Relaxed surfaces of LaMoN3 (R3c)

Miller indices refer to the conventional cell with roughly a = 5.7 Å, c = 14.0 Å. A slab's termination, or an adsorbate's site, needn't be the most stable one. Unless it was free, the lattice is the bulk crystal's, which may come from another functional.

A (10-14) slab (16 La, 16 Mo and 48 N atoms), relaxed in r2SCAN with the first 32 atoms held:
80
Lattice="8.0683 0 0 0 11.3872 0 0 0 27.0732" pbc="T T F"
Mo 0.176 0 11.961
Mo 4.21 0 11.961
La 2.169 2.847 11.995
La 6.203 2.847 11.995
Mo 0.176 5.694 11.961
Mo 4.21 5.694 11.961
La 2.169 8.54 11.995
La 6.203 8.54 11.995
N 6.011 0.3 12.251
N 1.977 5.393 12.251
N 6.011 5.994 12.251
N 1.977 11.087 12.251
N 3.784 1.581 13.537
N 7.818 4.113 13.537
N 3.784 7.274 13.537
N 7.818 9.806 13.537
N 0.174 1.28 13.838
N 4.208 4.413 13.838
N 0.174 6.974 13.838
N 4.208 10.107 13.838
Mo 0.16 2.847 14.82
Mo 4.194 2.847 14.82
Mo 0.16 8.54 14.82
Mo 4.194 8.54 14.82
La 2.153 0 14.854
La 6.187 0 14.854
La 2.153 5.694 14.854
La 6.187 5.694 14.854
N 5.995 2.546 15.109
N 1.961 3.147 15.109
N 5.995 8.24 15.109
N 1.961 8.841 15.109
N 4.01 7.21 7.974
N 8.044 9.871 7.974
N 0.147 1.342 8.161
N 4.182 4.352 8.161
N 0.13 6.86 8.205
N 4.165 10.22 8.205
La 2.201 5.874 8.938
La 6.091 5.971 8.899
La 2.057 11.11 8.899
La 6.235 11.207 8.938
Mo 0.149 8.486 9.063
Mo 4.184 8.595 9.063
Mo 0.183 2.604 9.348
N 6.024 2.556 9.346
N 1.99 3.138 9.346
Mo 4.218 3.089 9.348
N 6.078 8.349 9.504
N 2.044 8.732 9.504
N 3.759 1.165 10.574
N 7.793 4.529 10.574
N 3.858 6.875 10.673
N 7.892 10.206 10.673
N 0.221 1.68 11.007
N 4.255 4.014 11.007
N 0.192 7.304 11.104
N 4.226 9.777 11.104
N 3.782 1.307 16.336
N 7.816 4.387 16.336
N 3.859 7.061 16.366
N 7.893 10.02 16.366
N 0.355 1.527 16.931
N 4.389 4.166 16.931
N 7.81 7.234 17.209
N 3.776 9.847 17.209
Mo 3.842 5.806 17.709
Mo 7.876 11.275 17.709
Mo 4.197 0.214 17.779
La 2.253 2.767 17.751
La 6.287 2.927 17.751
Mo 0.163 5.48 17.779
La 5.789 8.417 17.777
La 1.755 8.664 17.777
N 6.059 0.235 18.153
N 2.025 5.458 18.153
N 4.812 6.616 18.936
N 0.778 10.464 18.936
N 3.313 1.077 19.026
N 7.348 4.617 19.026

A (11-20) slab (8 La, 8 Mo and 24 N atoms), relaxed in r2SCAN with the first 16 atoms held:
40
Lattice="5.7167 0 0 0.0461 8.0682 0 0 0 27.3133" pbc="T T F"
N 2.827 1.977 11.933
Mo 3.107 0.175 12.233
La 0.226 2.168 12.233
Mo 3.13 4.209 12.233
La 0.249 6.202 12.233
N 2.85 6.011 12.534
N 1.23 0.183 13.514
N 4.411 3.791 13.499
N 4.088 0.183 13.8
N 1.552 3.791 13.814
N 5.709 6.011 14.78
Mo 0.249 0.175 15.08
La 3.084 2.168 15.08
Mo 0.272 4.209 15.08
La 3.107 6.202 15.08
N 5.686 1.977 15.38
N 1.974 0.068 8.276
N 2.021 4.039 8.458
N 5.693 6.058 9.14
Mo 0.569 0.005 9.312
N 0.017 2.05 9.417
Mo 0.542 4.109 9.392
La 3.251 6.114 9.408
La 3.249 2.056 9.498
N 4.069 4.149 10.649
N 4.268 7.935 10.804
N 1.438 7.891 10.881
N 1.227 4.203 11.072
N 4.085 4.203 16.241
N 4.296 7.891 16.432
N 1.41 7.935 16.509
N 1.211 4.149 16.664
La 0.391 2.056 17.815
N 2.876 2.05 17.896
Mo 3.401 4.109 17.921
La 0.393 6.114 17.906
Mo 3.427 0.005 18.001
N 2.835 6.058 18.174
N 4.879 4.039 18.855
N 4.832 0.068 19.038

A (10-14) slab (8 La, 8 Mo and 24 N atoms), relaxed in r2SCAN with the first 20 atoms held:
40
Lattice="5.6936 0 0 0 8.0683 0 0 0 25.7877" pbc="T T F"
N 4.428 3.8 10.678
N 1.266 7.834 10.678
N 4.127 0.19 10.98
N 1.566 4.224 10.98
Mo 0 0.176 11.961
La 2.847 2.169 11.995
Mo 0 4.21 11.961
La 2.847 6.203 11.995
N 0.3 1.977 12.251
N 5.393 6.011 12.251
N 4.113 3.784 13.537
N 1.581 7.818 13.537
N 4.413 0.174 13.838
N 1.28 4.208 13.838
Mo 2.847 0.16 14.82
Mo 2.847 4.194 14.82
La 0 2.153 14.854
La 0 6.187 14.854
N 2.546 1.961 15.109
N 3.147 5.995 15.109
N 4.269 3.964 7.99
N 1.424 7.998 7.99
N 4.329 0.191 8.104
N 1.365 4.225 8.104
La 0.116 2.139 8.73
La 5.577 6.173 8.73
Mo 2.818 0.19 9.089
Mo 2.876 4.224 9.089
N 2.522 2.035 9.542
N 3.171 6.069 9.542
N 4.304 3.898 16.627
N 1.39 7.932 16.627
N 4.17 0.108 16.788
N 1.524 4.143 16.788
La 2.723 2.033 17.513
La 2.971 6.067 17.513
Mo 0.004 0.089 17.801
Mo 5.689 4.124 17.801
N 0.203 1.934 18.32
N 5.491 5.968 18.32

A (02-21) slab (10 La, 10 Mo and 30 N atoms), relaxed in r2SCAN with the first 17 atoms held:
50
Lattice="5.6936 0 0 -2.8468 9.4974 0 0 0 27.5761" pbc="T T F"
Mo 0 2.034 11.872
N 4.113 0.428 12.164
N 3.147 5.134 12.408
La 0 5.447 12.471
N 1.28 0.338 12.676
Mo 0 8.943 13.086
N 1.581 7.338 13.378
N -0.3 2.546 13.622
La 2.847 2.86 13.686
N -1.28 7.248 13.891
Mo 2.847 6.356 14.3
N 1.266 4.75 14.592
N 0.3 9.456 14.836
La 0 0.272 14.9
N 4.127 4.66 15.105
Mo 0 3.768 15.514
N 1.581 2.162 15.806
N 5.288 1.303 7.471
N -1.218 8.294 8.548
Mo 2.862 9.434 8.505
La 0.048 3.308 8.866
N 2.504 3.297 9.051
N 1.46 8.367 9.13
Mo -0.162 7.137 9.535
N -1.225 5.511 9.682
N 0.405 0.916 10.015
La 2.871 1.034 10.05
N 1.482 5.751 10.091
Mo 2.825 4.552 10.36
N 4.389 2.938 10.991
N -0.359 7.733 11.221
La 2.777 7.875 11.305
N 1.475 3.068 11.495
La -0.008 7.226 16.035
N 2.524 6.73 16.11
N 4.439 2.134 16.425
Mo 2.868 1.201 16.769
N -1.621 9.067 17.024
N 0.383 4.432 17.309
La 2.869 4.721 17.311
N 1.175 8.873 17.478
Mo 2.878 8.169 18.095
N 2.576 1.588 18.546
N -1.378 6.641 18.457
La 0.04 2.062 18.606
Mo -0.006 5.419 18.912
N 1.442 6.484 19.184
La 0.014 8.756 19.475
N -2.662 9.118 19.6
N -0.343 3.962 19.917

A (11-26) slab (12 La, 12 Mo and 36 N atoms), relaxed in r2SCAN with the first 26 atoms held:
60
Lattice="8.0683 0 0 -4.0178 9.006 0 0 0 26.6637" pbc="T T F"
N 2.042 3.9 11.434
N 0.255 7.932 11.425
N 6.076 3.33 11.625
N 3.866 8.313 11.616
Mo 0.241 3.707 11.804
Mo 4.276 3.707 11.804
N 4.29 5.504 12.238
N -0.169 5.315 12.619
La 2.234 0.997 12.676
La 6.268 0.997 12.676
N 0.255 2.533 13.232
N -1.976 7.507 13.241
N 3.866 2.914 13.423
N 2.058 6.937 13.432
Mo 0.258 7.314 13.611
Mo 4.292 7.314 13.611
N 4.29 0.105 14.045
N 3.882 8.922 14.426
La -1.783 4.604 14.483
La 2.251 4.604 14.483
N 6.093 2.108 15.048
N 4.306 6.14 15.039
N 2.058 1.538 15.239
N -0.152 6.521 15.23
Mo 0.258 1.915 15.418
Mo 4.292 1.915 15.418
N -2.136 5.133 7.627
N 1.877 5.051 7.767
Mo 0.066 5.549 8.182
Mo 4.186 5.5 8.193
N -0.048 7.225 8.703
N 4.026 7.1 8.984
La 2.045 2.909 9.222
La 6.073 2.752 9.252
N 6.024 0.146 9.44
N 4.127 4.349 9.58
N -0.146 4.596 9.705
N -2.009 8.888 9.818
Mo 0.255 8.941 9.937
Mo -3.817 8.973 9.989
N 0.071 1.871 10.188
N 3.925 1.751 10.439
La -1.796 6.414 10.943
La 2.26 6.381 10.954
N 0.291 3.732 15.717
N 3.886 3.606 16.01
La -1.716 8.166 16.55
La 2.301 8.166 16.68
N 2.146 5.575 16.824
N -1.884 5.186 16.882
N 4.289 1.019 16.997
N -0.169 1.266 17.072
Mo 4.333 5.519 17.243
Mo 0.277 5.57 17.256
N 4.332 7.283 17.663
La 2.265 3.131 17.884
N 0.087 7.224 17.875
La 6.307 3.086 17.99
N 0.247 4.234 18.536
N 4.186 4.335 18.624
